Relaxed structures from a DFT study of the reaction O-Hf(NEtMe)(OH)2* + H2O → O-Hf(OH)3* + HNEtMe (co-reactant's ligand exchange; following O-H* + Hf(NEtMe)4 → O-Hf(NEtMe)3* + HNEtMe and then O-Hf(NEtMe)3* + H2O → O-Hf(NEtMe)2(OH)* + HNEtMe and then O-Hf(NEtMe)2(OH)* + H2O → O-Hf(NEtMe)(OH)2* + HNEtMe; the grafted Hf is bonded to one O and one OH of the surface) on α-cristobalite SiO2(101) with 4.9 single silanols per nm²

They can include metastable forms and reference structures, such as a clean host or a free molecule. Learned potentials proposed many of the starting structures, and made any amorphous part.

A slab (H18HfO67Si32), relaxed in r2SCAN+rVV10 with the first 40 atoms held:
118
Lattice="12.8567 0 0 -2.0524 12.6918 0 0 0 27.5" pbc="T T F"
H 7.08 2.814 6
H 3.353 5.987 6
H -0.375 9.16 6
H 8.755 12.333 6
H 1.73 0.184 6.474
H 10.859 3.357 6.474
H 7.132 6.53 6.474
H 3.405 9.703 6.474
O 5.86 1.102 7.332
O 2.133 4.275 7.332
O 11.262 7.448 7.332
O 7.535 10.621 7.332
Si 6.589 2.542 7.355
Si 2.862 5.715 7.355
Si -0.866 8.888 7.355
Si 8.264 12.061 7.355
Si 2.254 0.294 7.843
O 9.266 0.518 7.774
Si 11.383 3.467 7.843
O 5.539 3.691 7.774
Si 7.656 6.64 7.843
O 1.812 6.864 7.774
Si 3.929 9.813 7.843
O 10.942 10.037 7.774
O 0 2.816 7.898
O 9.129 5.989 7.898
O 5.402 9.162 7.898
O 1.675 12.335 7.898
Si 5.232 0.017 8.345
O 2.383 1.84 8.29
Si 1.505 3.19 8.345
O 11.512 5.013 8.29
Si 10.634 6.363 8.345
O 7.785 8.186 8.29
Si 6.907 9.536 8.345
O 4.058 11.358 8.29
O 7.806 2.577 8.414
O 4.078 5.75 8.414
O 0.351 8.923 8.414
O 9.48 12.096 8.414
Si 9.109 1.721 8.848
Si 1.649 8.062 8.849
Si 10.78 11.238 8.85
O 10.408 2.677 8.864
Si 5.377 4.892 8.853
O 6.679 5.848 8.863
O 2.951 9.02 8.865
O -0.774 12.193 8.864
O 5.243 0.661 9.827
O 1.543 3.84 9.819
O 10.638 7.009 9.824
O 6.923 10.159 9.835
O 8.946 1.135 10.348
O 5.186 4.315 10.349
O 1.445 7.459 10.331
O 10.58 10.662 10.343
O 0.106 2.174 11.231
Si 4.581 0.429 11.277
Si 0.883 3.595 11.264
O 9.199 5.384 11.287
Si 9.996 6.793 11.288
O 5.471 8.529 11.312
Si 6.292 9.918 11.296
O 1.768 11.695 11.267
O -0.142 4.795 11.599
O 8.999 8.011 11.642
O 5.288 11.149 11.639
O 3.583 1.634 11.65
Si 9.46 1.386 11.864
Si 5.689 4.526 11.876
Si 1.953 7.661 11.854
Si -1.751 10.872 11.861
O 10.917 0.757 12.136
O 7.154 3.882 12.086
O 3.419 7.027 12.068
O -0.291 10.216 12.051
O 9.563 2.951 12.212
O 5.821 6.09 12.249
O 2.097 9.232 12.201
O -1.601 12.44 12.22
Si 1.247 10.599 12.349
O 5.778 0.451 12.38
Si 12.474 1.121 12.367
O 2.036 3.612 12.396
Si 8.684 4.3 12.379
O 11.181 6.793 12.386
Si 4.946 7.438 12.404
O 7.452 9.961 12.417
Si -0.368 5.917 12.749
Si 5.076 12.337 12.697
O 8.395 0.621 12.829
Si 3.362 2.773 12.794
O 4.648 3.754 12.844
O 0.911 6.907 12.835
Si 8.8 9.134 12.801
O 10.06 10.142 12.847
O -0.146 1.782 13.837
O 1.503 11.191 13.822
O 8.809 4.891 13.881
O 5.201 7.998 13.896
H 0.762 1.748 14.171
O 3.025 2.124 14.234
H 9.691 5.112 14.204
O -0.702 5.2 14.17
O 4.759 11.666 14.19
H -0.366 4.308 14.306
O 8.652 8.494 14.276
H 7.863 7.969 14.444
H 4.606 8.598 14.393
H 5.295 10.906 14.458
H 3.721 1.629 14.72
Hf 2.714 11.398 15.326
O 4.99 0.672 15.5
H 5.757 1.246 15.522
O 3.848 9.731 15.534
H 3.602 9.131 16.244
O 1.649 11.043 16.872
H 1.045 11.348 17.543
